Relaxed structures from a DFT study of the aqueous oxidation of the Si-Si bond of Si(SiH3)(OH)2-SiH3 (a cluster model of silicon) by peracetic acid with HF; 3 further explicit waters, its parts already together, multistep oxidation

They can include metastable forms and fragments. Learned potentials proposed many of the starting structures.

The reactants' complex (2 C, 1 F, 19 H, 8 O and 3 Si atoms, singlet), relaxed in B3LYP-D4 in a continuum of water:
33
pbc="F F F"
O -0.682 -0.334 1.247
Si -1.933 -0.144 0.159
O -1.401 -0.162 -1.407
Si -3.262 -2.064 0.394
Si -2.996 1.908 0.635
O 1.086 -2.266 1.002
O 0.99 -2.372 -0.421
C 1.753 -1.477 -1.079
C 1.607 -1.629 -2.558
O 2.455 -0.656 -0.515
F -0.146 2.06 -2.252
O 2.982 0.052 2.182
O 0.901 1.722 1.82
O 1.705 2.064 -0.745
H -0.148 0.471 1.505
H -0.965 0.642 -1.77
H -4.419 -2.016 -0.538
H -2.462 -3.283 0.094
H -3.781 -2.169 1.784
H -4.117 2.151 -0.311
H -2.028 3.033 0.517
H -3.542 1.905 2.019
H 3.859 0.46 2.116
H 0.893 -2.418 -2.824
H 2.597 -1.855 -2.981
H 1.272 -0.663 -2.966
H 2.124 1.181 -0.813
H 0.669 2.077 -1.591
H 2.823 -0.348 1.3
H 0.7 2.376 2.506
H 1.708 1.222 2.115
H 0.393 -1.557 1.19
H 1.365 2.092 0.187

The products' complex (2 C, 1 F, 19 H, 8 O and 3 Si atoms, singlet), relaxed in B3LYP-D4 in a continuum of water:
33
pbc="F F F"
O 0.457 -0.085 2.331
Si 1.381 0.004 0.974
O 0.631 -0.788 -0.273
Si 3.461 -0.926 1.489
Si 1.173 2.957 -0.271
O 1.564 1.537 0.461
O -2.098 0.699 -1.983
C -1.137 0.961 -2.705
C -1.234 1.838 -3.917
O 0.082 0.512 -2.473
F -2.041 0.688 2.085
O -2.664 -0.664 0.255
O -0.157 -2.744 3.055
O -0.993 -2.78 0.484
H -0.476 0.257 2.296
H 0.161 -0.03 -1.627
H 4.345 -0.877 0.295
H 4.112 -0.176 2.595
H 3.3 -2.345 1.903
H 1.517 4.065 0.652
H -0.277 2.997 -0.575
H 1.953 3.094 -1.522
H 0.092 -1.599 -0.066
H -2.281 2.061 -4.149
H -0.692 2.776 -3.712
H -0.742 1.354 -4.774
H -2.343 0.065 1.233
H -2.134 -1.5 0.313
H -2.37 -0.207 -0.578
H -0.852 -2.768 3.731
H 0.084 -1.796 2.969
H -1.07 -3.651 0.066
H -0.75 -2.929 1.436

An intermediate (2 C, 1 F, 19 H, 8 O and 3 Si atoms, singlet), relaxed in B3LYP-D4 in a continuum of water:
33
pbc="F F F"
O 0.588 -0.553 1.95
Si 0.214 0.838 0.88
O -0.97 -0.1 0.025
Si 2.394 0.828 -0.036
Si -0.486 2.237 2.662
O -0.262 2.356 -0.104
O 0.207 2.412 -1.49
C -0.688 1.983 -2.39
C -0.214 2.232 -3.79
O -1.75 1.463 -2.088
F -2.455 -1.748 1.025
O 0.293 -2.156 -1.465
O 1.061 -2.809 0.919
O -1.078 -4.04 1.659
H -1.686 -3.281 1.517
H 0.276 -3.376 1.251
H 2.421 0.248 -1.409
H 2.951 2.205 -0.129
H 3.342 0.022 0.783
H 0.672 3.047 3.137
H -0.941 1.413 3.819
H -1.584 3.185 2.333
H -1.467 0.431 -0.639
H -0.799 3.071 -4.199
H 0.852 2.486 -3.823
H -0.42 1.34 -4.399
H -1.827 -1.065 0.621
H -0.203 -1.378 -1.128
H 0.982 -1.789 -2.042
H -0.071 -0.749 2.636
H 0.921 -1.875 1.375
H -1.132 -4.243 2.606
H 0.862 -2.635 -0.067

An intermediate (2 C, 1 F, 19 H, 8 O and 3 Si atoms, singlet), relaxed in B3LYP-D4 in a continuum of water:
33
pbc="F F F"
O 0.499 -0.403 1.751
Si 0.241 0.954 0.414
O -0.916 -0.074 -0.321
Si 2.485 0.736 -0.286
Si -0.438 2.474 2.09
O -0.13 2.327 -0.736
O 0.431 2.209 -2.075
C -0.413 1.682 -2.978
C 0.144 1.794 -4.364
O -1.49 1.192 -2.682
F -2.266 -1.896 0.448
O -1.612 -1.257 3.079
O 1.602 -2.564 0.865
O -0.594 -4.108 0.445
H -1.269 -3.399 0.464
H 2.212 -2.985 1.489
H 3.059 2.073 -0.59
H 3.333 0.107 0.762
H 2.593 -0.099 -1.513
H -1.034 1.766 3.254
H -1.421 3.477 1.606
H 0.764 3.208 2.573
H -1.335 0.33 -1.116
H -0.362 2.639 -4.86
H 1.224 1.982 -4.355
H -0.089 0.875 -4.918
H -1.667 -1.116 0.125
H -2.133 -0.53 3.456
H -2.114 -1.552 2.294
H -0.294 -0.684 2.307
H 0.952 -1.263 1.443
H -0.821 -4.689 1.188
H 0.856 -3.207 0.74
